Relaxed structures: ZnO/Mg0.1875Cd0.0625Zn0.75O on ZnO(10−10)

Each layer is strained to the substrate's lattice, and an alloy is one quasirandom cell.

Bulk Mg0.1875Cd0.0625Zn0.75O, strained in its (10-10) plane (1 Cd, 3 Mg, 16 O and 12 Zn atoms), relaxed in r2SCAN+rVV10:
32
Lattice="10.428 0 0 0 6.456 0 0 -3.228 5.6807" pbc="T T T"
O 5.924 1.611 0.945
O 5.865 4.843 0.918
Mg 9.122 4.832 0.938
O 0.671 4.861 0.943
Zn 3.89 4.854 0.948
Zn 3.953 1.613 0.976
Zn 9.048 1.615 0.97
O 0.584 1.613 1.081
Mg 1.274 0.01 1.906
O 3.251 0.01 1.903
Zn 6.512 -0.021 1.891
O 8.483 -0.033 1.894
Zn 1.279 3.239 1.89
O 3.272 3.229 1.899
Zn 6.502 3.248 1.892
O 8.47 3.252 1.896
O 0.592 0.111 3.712
O 0.59 3.109 3.711
Zn 3.948 0.022 3.754
O 5.919 0.012 3.767
Zn 9.057 0.025 3.784
Zn 3.942 3.209 3.757
O 5.914 3.211 3.768
Zn 9.054 3.196 3.779
O 3.498 -1.612 4.745
Zn 6.492 -1.618 4.725
O 8.489 -1.618 4.746
Zn 1.289 1.606 4.748
O 3.283 1.614 4.737
Mg 6.492 1.612 4.735
Cd 1.317 -1.614 4.754
O 8.446 1.611 4.778

A superlattice of the two layers (2 Cd, 6 Mg, 64 O and 56 Zn atoms), relaxed in r2SCAN:
128
Lattice="10.428 0 0 0 6.456 0 0 0 22.5453" pbc="T T T"
Zn 3.957 1.609 0.946
O 5.93 1.61 0.919
Zn 9.046 1.607 0.944
O 0.68 4.838 0.907
Zn 3.889 4.836 0.906
O 5.864 4.838 0.889
Zn 9.122 4.836 0.901
O 0.577 1.609 1.147
O 3.27 3.22 1.855
Zn 6.501 3.247 1.861
O 8.473 3.247 1.87
Zn 1.289 3.253 1.919
Zn 1.29 6.423 1.919
Zn 6.5 6.429 1.862
O 8.472 6.425 1.87
O 3.271 6.453 1.854
Zn 3.897 3.223 3.731
O 5.871 3.223 3.726
Zn 9.11 3.227 3.732
Zn 3.896 6.449 3.731
O 5.871 6.448 3.726
Zn 9.11 6.444 3.732
O 0.658 3.239 3.776
O 0.658 6.433 3.776
Zn 1.287 1.607 4.675
O 3.266 1.609 4.666
Zn 6.507 1.607 4.661
O 8.482 1.608 4.665
Zn 1.298 4.836 4.713
O 3.274 4.836 4.673
Zn 6.503 4.835 4.67
O 8.476 4.836 4.677
O 0.661 1.612 6.543
Zn 3.898 1.613 6.536
O 5.874 1.611 6.529
Zn 9.111 1.61 6.534
Zn 3.902 4.84 6.542
O 5.876 4.839 6.537
Zn 9.108 4.839 6.541
O 0.655 4.84 6.561
Zn 1.293 0 7.477
O 3.27 0 7.474
Zn 6.505 0 7.472
Zn 1.294 3.225 7.475
O 3.271 3.226 7.477
Zn 6.504 3.222 7.473
O 8.478 3.222 7.471
O 8.48 6.455 7.473
Zn 3.9 0.003 9.341
O 5.875 0.004 9.339
O 0.656 3.243 9.331
Zn 3.9 3.24 9.346
O 5.875 3.233 9.34
Zn 9.106 3.236 9.335
O 0.659 6.45 9.334
Zn 9.109 6.452 9.338
Zn 1.291 1.623 10.236
O 3.271 1.62 10.274
Zn 6.506 1.619 10.277
O 8.479 1.617 10.27
Zn 1.288 4.843 10.287
Zn 6.51 4.847 10.273
O 8.486 4.843 10.29
O 3.267 4.851 10.289
O 0.659 1.609 12.083
Zn 3.896 1.62 12.142
O 5.867 1.618 12.142
Zn 9.112 1.622 12.142
Mg 9.106 4.839 12.145
O 0.643 4.864 12.147
O 5.877 4.85 12.145
Zn 3.901 4.86 12.157
Mg 1.282 0.031 13.035
Zn 1.281 3.217 13.017
O 3.249 0.013 13.097
Zn 6.513 0.011 13.08
O 3.269 3.236 13.092
Zn 6.504 3.231 13.08
O 8.475 3.238 13.067
O 8.486 6.451 13.064
O 0.594 0.131 14.839
O 0.591 3.093 14.843
Zn 3.95 0.025 14.939
Zn 3.945 3.208 14.942
O 5.923 0.023 14.958
Zn 9.06 0.034 14.954
O 5.921 3.209 14.959
Zn 9.057 3.195 14.951
Zn 1.29 1.606 15.907
O 3.281 1.616 15.916
Mg 6.499 1.616 15.923
Cd 1.299 4.844 15.88
O 3.484 4.846 15.918
Zn 6.498 4.843 15.9
O 8.499 4.842 15.912
O 8.449 1.614 15.955
O 0.669 1.638 17.784
Zn 3.893 1.629 17.801
O 5.87 1.617 17.779
Mg 9.124 1.609 17.788
Zn 3.952 4.845 17.822
O 5.926 4.842 17.799
Zn 9.059 4.845 17.818
O 0.6 4.838 17.912
Zn 1.282 0.015 18.732
O 3.274 0.004 18.745
Zn 6.506 0.019 18.746
O 8.476 0.028 18.737
Mg 1.283 3.236 18.749
O 3.254 3.241 18.748
Zn 6.515 3.212 18.746
O 8.488 3.198 18.738
Zn 3.949 3.244 20.595
O 5.922 3.243 20.621
Zn 9.073 3.248 20.625
O 0.607 3.315 20.558
O 0.6 6.351 20.56
Zn 3.944 6.436 20.601
O 5.919 6.435 20.622
Zn 9.065 6.432 20.617
O 3.485 1.614 21.584
Zn 6.499 1.61 21.569
O 8.499 1.61 21.59
Zn 1.292 4.83 21.572
O 3.283 4.839 21.566
Mg 6.499 4.839 21.585
O 8.449 4.84 21.599
Cd 1.305 1.606 21.666
